Relaxed structures from a DFT study of the aqueous oxidation of the In-As bond of In(OH)2(H2O)-AsH2 (a cluster model of InAs) by H2O2; 3 further explicit waters, multistep oxidation

They can include metastable forms and fragments. Learned potentials proposed many of the starting structures.

The reactants' complex (1 As, 14 H, 1 In and 8 O atoms, singlet), relaxed in B3LYP-D4 in a continuum of water:
24
pbc="F F F"
O -0.938 0.379 1.247
In 0.909 1.118 0.477
O 0.156 2.48 -0.933
O 1.083 -0.457 -1.074
As 2.966 1.366 2.023
O -2.442 2.3 -0.847
O -2.592 0.87 -0.687
O -0.774 -2.216 1.831
O -1.12 -0.411 -2.583
O 1.202 -2.85 0.098
H -1.169 0.85 2.063
H 0.47 3.377 -0.747
H 0.282 -0.471 -1.676
H 1.161 -1.37 -0.672
H 3.91 1.376 0.822
H 3.06 -0.152 2.17
H 2.02 -2.962 0.605
H -2.017 0.664 0.13
H -1.621 -2.623 1.595
H -0.879 -1.243 1.619
H -1.006 0.169 -3.352
H -1.714 0.088 -1.965
H -1.434 2.417 -0.92
H 0.49 -2.699 0.776

The products' complex (1 As, 14 H, 1 In and 8 O atoms, singlet), relaxed in B3LYP-D4 in a continuum of water:
24
pbc="F F F"
O -1.953 -1.334 0.381
In -0.288 -0.229 -0.186
O 0.99 -0.753 -1.737
O -1.653 0.892 -1.693
As 0.01 3.164 0.29
O 2.023 0.751 2.576
O 0.116 1.467 0.935
O 2.502 -2.66 -0.699
O 1.062 -1.416 1.249
O -3.876 -0.531 -1.231
H -1.715 -2.26 0.54
H 0.504 -0.828 -2.572
H -1.71 1.843 -1.494
H -2.577 0.525 -1.604
H 1.519 3.431 0.171
H -0.053 3.847 1.661
H 1.331 1.157 1.969
H 2.875 1.088 2.26
H 3.437 -2.423 -0.796
H 1.997 -1.986 -1.24
H 1.718 -1.919 0.7
H 1.575 -0.762 1.791
H -3.257 -0.951 -0.562
H -4.578 -0.113 -0.71

An intermediate (1 As, 14 H, 1 In and 8 O atoms, singlet), relaxed in B3LYP-D4 in a continuum of water:
24
pbc="F F F"
O -0.81 -1.914 0.031
In 0.414 -0.688 -1.135
O 1.139 -1.402 -2.928
O -1.49 0.014 -2.275
As 0.813 1.668 -0.025
O 1.885 -0.501 2.504
O 0.517 1.592 1.677
O -2.978 1.16 -0.383
O 2.236 -1.512 0.074
O -1.715 0.03 1.738
H -1.588 -2.177 -0.484
H 2.054 -1.697 -2.808
H -1.294 0.652 -2.979
H -2.077 0.496 -1.619
H 2.198 2.241 -0.214
H -0.056 2.77 -0.583
H 2.703 -0.193 2.921
H 1.38 0.336 2.246
H -2.846 2.119 -0.339
H -2.552 0.8 0.443
H 2.16 -1.185 1.022
H 2.227 -2.481 0.124
H -1.407 -0.743 1.194
H -0.912 0.615 1.796

An intermediate (1 As, 14 H, 1 In and 8 O atoms, singlet), relaxed in B3LYP-D4 in a continuum of water:
24
pbc="F F F"
O 0.861 1.085 -1.544
In 0.214 0.496 0.346
O 0.094 1.927 1.859
O 2.446 0.254 0.946
As -2.524 0.702 -0.376
O -2.886 -0.081 -1.962
O 0.228 -2.927 -1.551
O 0.037 -1.547 0.723
O -0.499 -0.708 -3.048
O 2.236 1.477 3.335
H 0.488 1.959 -1.74
H -0.819 2.006 2.173
H 2.54 0.596 1.877
H 2.713 -0.679 0.975
H -3.616 0.066 0.455
H -3.173 2.053 -0.593
H -2.017 -0.334 -2.387
H 0.196 -2.435 -0.678
H 1.154 -3.189 -1.662
H -0.87 -1.731 1.012
H 0.037 -0.017 -2.571
H -0.233 -1.55 -2.606
H 1.343 1.697 2.939
H 2.05 0.881 4.076

An intermediate (1 As, 14 H, 1 In and 8 O atoms, singlet), relaxed in B3LYP-D4 in a continuum of water:
24
pbc="F F F"
O -0.308 -0.305 1.505
In 1.107 0.848 0.233
O -2.709 0.744 1
O 2.608 -0.599 0.033
As 1.308 3.273 1.112
O -0.599 -0.739 -1.743
O 0.119 0.529 -1.656
O 1.356 -2.556 -1.133
O -2.038 2.075 -1.29
O -0.357 -2.929 0.946
H -0.338 -1.285 1.309
H -2.985 1.383 1.675
H 3.03 -0.783 0.886
H 1.955 -1.871 -0.691
H 0.017 3.668 0.397
H 2.171 3.676 -0.082
H -1.236 0.046 1.366
H -1.212 1.545 -1.481
H 1.911 -3.096 -1.713
H 0.117 -1.417 -1.665
H -1.71 2.954 -1.046
H -2.522 1.284 0.188
H 0.287 -2.978 0.198
H 0.029 -3.466 1.654

A reactant or product on its own (1 As, 6 H, 1 In and 4 O atoms, singlet), relaxed in B3LYP-D4 in a continuum of water:
12
pbc="F F F"
O 2.23 0.491 -0.417
In 0.416 -0.369 -0.838
O 0.498 -2.323 -1.452
O -0.943 0.852 -1.768
O -0.542 -0.541 1.15
As -1.026 0.936 2.236
H 2.893 -0.204 -0.282
H -0.372 -2.591 -1.787
H -0.185 -1.252 1.708
H -0.847 1.751 -1.419
H -2.117 1.368 1.264
H -0.006 1.882 1.605
